Relaxed structures from a DFT study of Ta on Ga's site in GaN (P63mc)

They can include metastable forms, forms that only their symmetry keeps from distorting, and reference structures, such as a clean host or a free molecule. Many lattices were held, and may come from another functional. Learned potentials proposed many of the starting structures, and made any amorphous part.

A supercell with the defect (77 Ga, 78 N and 1 Ta atoms, charge +2), relaxed in r2SCAN:
156
Lattice="11.1438 -2.7574 5.1846 -1.592 -8.2721 10.3692 6.3679 -5.5148 -10.3692" pbc="T T T"
N 7.959 -6.436 -8.418
Ga 6.367 -7.362 -7.767
N 9.548 -7.353 -5.825
N 12.726 -7.358 -5.829
N 6.368 -7.35 -5.823
N 4.78 -4.594 -5.827
Ga 6.376 -9.19 -5.193
Ga 4.776 -6.438 -5.179
Ga 7.96 -6.437 -5.179
Ga 11.131 -6.433 -5.181
N 6.375 -9.186 -3.23
N 9.553 -9.19 -3.232
N 12.737 -9.191 -3.232
N 15.919 -9.194 -3.233
N 4.776 -6.433 -3.232
N 7.961 -6.431 -3.233
N 11.142 -6.433 -3.233
N 3.185 -3.68 -3.232
N 6.368 -3.677 -3.235
Ga 4.776 -10.08 -2.665
Ga 7.97 -10.105 -2.6
Ga 11.143 -10.11 -2.593
Ga 14.315 -10.12 -2.587
Ga 9.55 -7.352 -2.593
Ga 12.72 -7.358 -2.587
Ga 15.866 -7.383 -2.566
Ga 6.371 -7.341 -2.599
Ga 4.778 -4.594 -2.594
Ga 7.959 -4.593 -2.592
N 6.381 -12.875 -0.641
N 4.775 -10.097 -0.641
N 7.961 -10.11 -0.641
N 11.145 -10.111 -0.64
N 14.329 -10.107 -0.639
N 9.551 -7.352 -0.641
N 12.737 -7.352 -0.639
N 3.184 -7.342 -0.643
N 6.369 -7.345 -0.644
N 4.78 -4.596 -0.642
N 7.959 -4.594 -0.641
N 11.145 -4.598 -0.638
N 3.193 -1.843 -0.644
Ta 4.776 -11.949 -0.035
Ga 8.031 -11.927 0.014
Ga 11.156 -11.945 -0.001
Ga 14.324 -11.945 -0.01
Ga 9.568 -9.182 0.002
Ga 12.736 -9.189 0.001
Ga 6.423 -9.143 0.014
Ga 4.778 -6.425 0.004
Ga 7.968 -6.425 -0.001
Ga 11.144 -6.436 0
Ga 14.323 -6.434 0.005
Ga 3.191 -3.688 -0.001
Ga 6.369 -3.678 -0.001
Ga 9.552 -3.684 -0.011
Ga 1.609 -0.991 0.014
N 4.776 -11.949 1.913
N 9.548 -14.705 1.953
N 7.962 -11.947 1.951
N 11.143 -11.947 1.952
N 14.321 -11.942 1.955
N 3.181 -9.191 1.952
N 6.37 -9.192 1.951
N 9.55 -9.192 1.952
N 12.733 -9.19 1.952
N 1.59 -6.434 1.954
N 4.776 -6.436 1.953
N 7.961 -6.437 1.951
N 11.143 -6.436 1.953
N 3.183 -3.679 1.95
N 6.366 -3.678 1.952
N 9.55 -3.686 1.955
Ga 6.421 -12.898 2.62
Ga 9.564 -12.872 2.598
Ga 12.728 -12.862 2.586
Ga 4.776 -10.051 2.62
Ga 7.97 -10.105 2.605
Ga 11.143 -10.107 2.593
Ga 14.324 -10.097 2.586
Ga 9.553 -7.353 2.593
Ga 12.735 -7.353 2.591
Ga 3.18 -7.338 2.598
Ga 6.37 -7.34 2.598
Ga 1.592 -4.595 2.593
Ga 4.774 -4.596 2.592
Ga 7.95 -4.603 2.586
Ga 11.143 -4.605 2.585
Ga 3.193 -1.85 2.597
Ga 6.358 -1.845 2.586
N 14.314 -15.631 4.543
N 6.366 -12.865 4.542
N 9.549 -12.868 4.546
N 12.734 -12.866 4.545
N 1.595 -10.113 4.547
N 4.777 -10.114 4.543
N 7.96 -10.11 4.549
N 11.144 -10.107 4.546
N 3.186 -7.355 4.546
N 6.366 -7.357 4.546
N 9.55 -7.353 4.546
N 12.737 -7.349 4.544
N 1.595 -4.595 4.546
N 4.775 -4.597 4.544
N 7.951 -4.601 4.542
N 11.144 -4.595 4.545
Ga 12.663 -14.685 5.199
Ga 4.777 -11.95 5.191
Ga 7.962 -11.944 5.194
Ga 11.128 -11.937 5.19
Ga 14.273 -11.897 5.199
Ga 3.181 -9.189 5.189
Ga 6.373 -9.19 5.194
Ga 9.552 -9.19 5.192
Ga 12.728 -9.181 5.186
Ga 11.143 -6.451 5.187
Ga 1.599 -6.431 5.176
Ga 4.777 -6.434 5.186
Ga 7.955 -6.447 5.188
Ga 3.186 -3.678 5.184
Ga 6.358 -3.683 5.189
Ga 9.534 -3.748 5.199
N 12.733 -14.705 7.136
N 7.959 -11.948 7.141
N 11.144 -11.949 7.14
N 3.186 -9.193 7.137
N 6.368 -9.193 7.141
N 9.552 -9.191 7.145
N 1.601 -6.431 7.139
N 4.779 -6.433 7.137
N 7.961 -6.436 7.14
N 11.143 -6.433 7.139
Ga 0.026 -7.369 7.703
Ga 9.548 -12.868 7.777
Ga 12.726 -12.863 7.788
Ga 1.603 -10.119 7.771
Ga 4.778 -10.113 7.777
Ga 7.96 -10.11 7.78
Ga 11.142 -10.109 7.78
Ga 3.197 -7.356 7.769
Ga 6.368 -7.355 7.776
Ga 9.551 -7.354 7.78
N 4.776 -10.111 9.73
N 7.96 -10.11 9.742
N 11.146 -10.111 9.742
N 3.193 -7.358 9.726
N 6.37 -7.353 9.73
N 9.554 -7.351 9.741
Ga 11.143 -11.957 10.36
Ga 3.191 -9.196 10.372
Ga 6.362 -9.189 10.359
Ga 9.553 -9.191 10.356
N 11.146 -11.959 12.324
N 6.359 -9.187 12.324
N 9.552 -9.192 12.352
Ga 7.933 -10.126 12.888
